Tl2Au2Se3S (Amm2)

Tl2Au2Se3S was modelled from RbAuS2 (P4/mbm; itself a constructed crystal) by replacing 75% of the S by Se in an ordered pattern, then replacing Rb by Tl.

We optimised the atoms and lattice with plane-wave r2SCAN in our DFT code, keeping the symmetry. We then ran HLE17 (VASP) on the result. For comparison we relaxed it with PBEsol (our DFT code) and the machine-learned potential PET-OMat-S.

Computing times, on virtual CPUs of a shared AMD EPYC server
Method | k-points | One run
r2SCAN (our DFT code) | 5×5×11 | 2.2 min on 1 CPU
r2SCAN (VASP) | 5×5×11 | not given
PBEsol (our DFT code) | 5×5×11 | 75 s on 1 CPU
r2SCAN+SOC (our DFT code) | 5×5×11 | 2.6 min on 8 CPUs
HLE17 (VASP) | 5×5×11 | not given
HSE06 (our DFT code) | 5×5×10 | 3.1 min on 8 CPUs
PET-OMat-S | n/a | under 1 s on 1 CPU
One run is the wall time to compute the 8-atom cell from scratch, at fixed geometry with those k-points, plus any analysis of its bands, orbitals and charges, which differs between methods.

Spin-orbit coupling is left out of the properties listed below, though the crystal holds Tl. The formation energy's elemental references include the S8 molecule. HLE17 is the meta-GGA TPSS with its exchange raised by a quarter and its correlation halved, for band gaps. The density of states is a broadened average over interpolated bands, and can be 20% or more from the value at the Fermi level itself.

Property | r2SCAN | PBEsol | PET-OMat-S | HLE17
Band gap (eV) | 0.00 | 0.00 | n/a | 0.16
Formation energy (eV/atom) | −0.271 | −0.175 | −0.227 | n/a
Volume per atom (Å³) | 27.13 | 25.53 | 28.04 | n/a
Density of states at E_F (states/eV per atom) | 0.05 | 0.11 | n/a | n/a
Highest phonon at Γ (cm⁻¹) | 305 | 302 | 298 | n/a

It has no band gap in r2SCAN.

At 0 K, r2SCAN finds a vibration that is very soft or unstable.

Orthorhombic, Amm2 (No. 38), with a = 3.623 Å, b = 10.905 Å, c = 10.989 Å
Se 4e (1/2, 0.3444, 0.0015), 2b (1/2, 0, 0.8492)
S 2b (1/2, 0, 0.1456)
Tl 4d (0, 0.2400, 0.2483)
Au 2a (0, 0, 0.5024), 2a (0, 0, 0.0031)